Relaxed structures from a DFT study of perovskite SrZrO3; (111) film at 0% biaxial strain

They can include metastable forms, forms that only their symmetry keeps from distorting, and reference structures, such as a clean host or a free molecule. Many lattices were held, and may come from another functional. Learned potentials proposed many of the starting structures, and made any amorphous part.

A crystal, started in the perovskite structure (SrZrO3), relaxed in PBEsol while clamped as a (111) film:
{"group": "P2_1/c", "cell": {"a": 8.158, "b": 5.783, "c": 5.809, "beta": 90.02}, "sites": [["O", "4e", 0.0412, 0.7147, 0.2147], ["O", "4e", 0.25, 0.0779, 0.02], ["O", "4e", 0.4588, 0.7148, 0.2147], ["Sr", "4e", 0.25, 0.5072, 0.9683], ["Zr", "2a", 0, 0, 0], ["Zr", "2b", 0.5, 0, 0]]}

A crystal, started in the perovskite structure (SrZrO3), relaxed in r2SCAN+rVV10 while clamped as a (111) film:
{"group": "P2_1/c", "cell": {"a": 8.184, "b": 5.798, "c": 5.818, "beta": 90.02}, "sites": [["O", "4e", 0.0398, 0.7147, 0.2147], ["O", "4e", 0.25, 0.0756, 0.0184], ["O", "4e", 0.4602, 0.7148, 0.2147], ["Sr", "4e", 0.25, 0.5064, 0.9702], ["Zr", "2a", 0, 0, 0], ["Zr", "2b", 0.5, 0, 0]]}

A crystal, started in the perovskite structure (SrZrO3), relaxed in LDA while clamped as a (111) film:
{"group": "P2_1/c", "cell": {"a": 8.087, "b": 5.735, "c": 5.763, "beta": 90.03}, "sites": [["O", "4e", 0.0428, 0.7135, 0.2134], ["O", "4e", 0.25, 0.0808, 0.0215], ["O", "4e", 0.4572, 0.7135, 0.2134], ["Sr", "4e", 0.25, 0.5078, 0.9661], ["Zr", "2a", 0, 0, 0], ["Zr", "2b", 0.5, 0, 0]]}
